Relaxed structures from a DFT study of MoOBr2 adsorbed on Mo(110) precovered with 8.9 C per nm²

They can include metastable forms and reference structures, such as a clean host or a free molecule. Learned potentials proposed many of the starting structures, and made any amorphous part.

A slab (Br2C10Mo65O), relaxed in rev-vdW-DF2 with the first 32 atoms held:
78
Lattice="10.9074 0 0 -3.6358 10.2836 0 0 0 22.5" pbc="T T F"
Mo 0 0 6
Mo 2.727 0 6
Mo 5.454 0 6
Mo 8.181 0 6
Mo -0.909 2.571 6
Mo 1.818 2.571 6
Mo 4.545 2.571 6
Mo 7.272 2.571 6
Mo -1.818 5.142 6
Mo 0.909 5.142 6
Mo 3.636 5.142 6
Mo 6.363 5.142 6
Mo -2.727 7.713 6
Mo 0 7.713 6
Mo 2.727 7.713 6
Mo 5.454 7.713 6
Mo 0.909 1.285 8.226
Mo 3.636 1.285 8.226
Mo 6.363 1.285 8.226
Mo 9.089 1.285 8.226
Mo 0 3.856 8.226
Mo 2.727 3.856 8.226
Mo 5.454 3.856 8.226
Mo 8.181 3.856 8.226
Mo -0.909 6.427 8.226
Mo 1.818 6.427 8.226
Mo 4.545 6.427 8.226
Mo 7.272 6.427 8.226
Mo -1.818 8.998 8.226
Mo 0.909 8.998 8.226
Mo 3.636 8.998 8.226
Mo 6.363 8.998 8.226
Mo 5.348 0.065 10.338
Mo -3.529 10.245 10.253
Mo 1.802 2.566 10.388
Mo -1.788 5.15 10.391
Mo 0.009 7.713 10.412
Mo 5.487 7.705 10.371
Mo 2.741 0.032 10.503
Mo 4.487 2.58 10.508
Mo 9.903 2.574 10.533
Mo 6.399 5.187 10.511
Mo 8.199 7.644 10.471
Mo 7.205 2.593 10.566
Mo 0.941 5.12 10.559
Mo 3.667 5.146 10.563
Mo 2.752 7.739 10.643
Mo 4.472 10.268 10.568
C 9.705 0.804 11.677
C 2.874 9.487 11.861
Mo 6.419 9.154 12.419
Mo 0.713 1.334 12.531
Mo -0.643 6.369 12.643
Mo -1.866 8.863 12.554
Mo 5.761 1.061 12.749
Mo 2.485 3.463 12.712
Mo 5.353 3.798 12.688
Mo 8.226 4.235 12.67
C 0.863 4.889 12.749
Mo 0.932 8.867 12.704
C 3.761 5.109 12.848
C 6.653 5.477 12.827
Mo 5.107 6.72 12.777
C 7.1 2.541 12.906
Mo 2.243 6.387 12.929
C 4.105 2.164 13.184
Mo 8.854 1.538 13.296
Mo 3.772 8.897 13.563
Mo 2.806 0.629 13.812
Mo -0.39 3.71 13.817
Mo 7.766 6.851 13.917
C -1.65 5.335 14.119
C 2.134 8.042 14.141
C 5.88 8.133 14.16
Mo 7.278 9.647 14.707
O 1.855 0.133 15.308
Br 9.84 1.909 15.682
Br 8.021 7.602 16.342

A slab (Br2C10Mo65O), relaxed in rev-vdW-DF2 with the first 32 atoms held:
78
Lattice="10.9074 0 0 -3.6358 10.2836 0 0 0 22.5" pbc="T T F"
Mo 0 0 6
Mo 2.727 0 6
Mo 5.454 0 6
Mo 8.181 0 6
Mo -0.909 2.571 6
Mo 1.818 2.571 6
Mo 4.545 2.571 6
Mo 7.272 2.571 6
Mo -1.818 5.142 6
Mo 0.909 5.142 6
Mo 3.636 5.142 6
Mo 6.363 5.142 6
Mo -2.727 7.713 6
Mo 0 7.713 6
Mo 2.727 7.713 6
Mo 5.454 7.713 6
Mo 0.909 1.285 8.226
Mo 3.636 1.285 8.226
Mo 6.363 1.285 8.226
Mo 9.089 1.285 8.226
Mo 0 3.856 8.226
Mo 2.727 3.856 8.226
Mo 5.454 3.856 8.226
Mo 8.181 3.856 8.226
Mo -0.909 6.427 8.226
Mo 1.818 6.427 8.226
Mo 4.545 6.427 8.226
Mo 7.272 6.427 8.226
Mo -1.818 8.998 8.226
Mo 0.909 8.998 8.226
Mo 3.636 8.998 8.226
Mo 6.363 8.998 8.226
Mo -0.014 7.702 10.347
Mo -3.535 10.23 10.334
Mo 5.414 0.045 10.367
Mo 1.779 2.541 10.442
Mo -1.803 5.139 10.374
Mo 5.498 7.741 10.397
Mo 4.494 2.558 10.469
Mo 0.897 5.118 10.531
Mo 3.614 5.116 10.524
Mo 6.347 5.176 10.489
Mo 2.783 7.705 10.511
Mo 8.178 7.673 10.535
Mo -0.922 10.263 10.457
Mo 8.115 0.009 10.612
Mo 7.209 2.596 10.559
Mo 9.949 2.554 10.585
C 9.813 0.792 11.785
C 3.042 9.338 11.917
Mo 0.895 8.885 12.438
Mo 3.57 1.203 12.622
Mo 5.262 3.755 12.614
Mo -0.773 6.451 12.576
Mo 6.405 9.139 12.594
Mo 2.233 3.65 12.717
Mo 8.174 4.329 12.656
C 0.695 4.999 12.699
C 6.529 5.507 12.693
Mo 4.906 6.643 12.674
Mo -1.865 9.008 12.717
Mo 2.137 6.518 12.842
Mo 6.123 0.939 12.885
Mo 0.728 1.331 12.854
C 7.022 2.695 12.94
C 3.635 5.057 12.883
Mo 8.827 1.688 13.214
Mo 7.593 6.889 13.763
Mo 3.503 8.916 13.846
Mo -0.496 3.988 13.996
C 5.419 8.094 14.001
C -1.809 5.558 14.17
C 1.593 7.887 14.271
C -0.573 2.017 14.357
O 6.222 0.287 14.839
Br 2.535 2.037 14.848
Mo 0.884 9.606 14.798
Br -1.583 8.853 15.434

A slab (C10Mo64), relaxed in rev-vdW-DF2 with the first 32 atoms held:
74
Lattice="10.9074 0 0 -3.6358 10.2836 0 0 0 22.5" pbc="T T F"
Mo 0 0 6
Mo 2.727 0 6
Mo 5.454 0 6
Mo 8.181 0 6
Mo -0.909 2.571 6
Mo 1.818 2.571 6
Mo 4.545 2.571 6
Mo 7.272 2.571 6
Mo -1.818 5.142 6
Mo 0.909 5.142 6
Mo 3.636 5.142 6
Mo 6.363 5.142 6
Mo -2.727 7.713 6
Mo 0 7.713 6
Mo 2.727 7.713 6
Mo 5.454 7.713 6
Mo 0.909 1.285 8.226
Mo 3.636 1.285 8.226
Mo 6.363 1.285 8.226
Mo 9.089 1.285 8.226
Mo 0 3.856 8.226
Mo 2.727 3.856 8.226
Mo 5.454 3.856 8.226
Mo 8.181 3.856 8.226
Mo -0.909 6.427 8.226
Mo 1.818 6.427 8.226
Mo 4.545 6.427 8.226
Mo 7.272 6.427 8.226
Mo -1.818 8.998 8.226
Mo 0.909 8.998 8.226
Mo 3.636 8.998 8.226
Mo 6.363 8.998 8.226
Mo 5.379 0.045 10.314
Mo -3.531 10.201 10.304
Mo 1.788 2.563 10.364
Mo -1.782 5.152 10.364
Mo 0.017 7.71 10.427
Mo 5.496 7.759 10.378
Mo 2.746 0.039 10.542
Mo 4.479 2.569 10.496
Mo 0.913 5.126 10.529
Mo 3.636 5.146 10.521
Mo 6.38 5.186 10.456
Mo -2.708 7.657 10.517
Mo 7.21 2.582 10.55
Mo 9.921 2.574 10.586
Mo 2.776 7.753 10.623
Mo 4.529 10.273 10.607
C 9.806 0.774 11.74
C 2.899 9.5 11.855
Mo 0.83 1.285 12.63
Mo 5.325 3.827 12.629
Mo 8.223 4.28 12.639
C 6.641 5.552 12.597
Mo 4.962 6.67 12.634
Mo -1.873 8.862 12.6
Mo 5.833 1.071 12.695
Mo 2.405 3.472 12.677
C 0.745 4.849 12.686
Mo -0.709 6.394 12.659
Mo 0.907 8.889 12.685
Mo 6.473 9.186 12.686
C 7.039 2.639 12.928
C 3.678 5.074 12.865
Mo 2.144 6.374 12.869
C 4.103 2.17 12.98
Mo 8.801 1.655 13.141
Mo 3.726 8.832 13.549
Mo 3.025 0.659 13.635
Mo -0.47 3.765 13.838
Mo 7.594 6.805 13.795
C 5.704 7.937 14.07
C 2.084 7.989 14.123
C -1.757 5.41 14.175
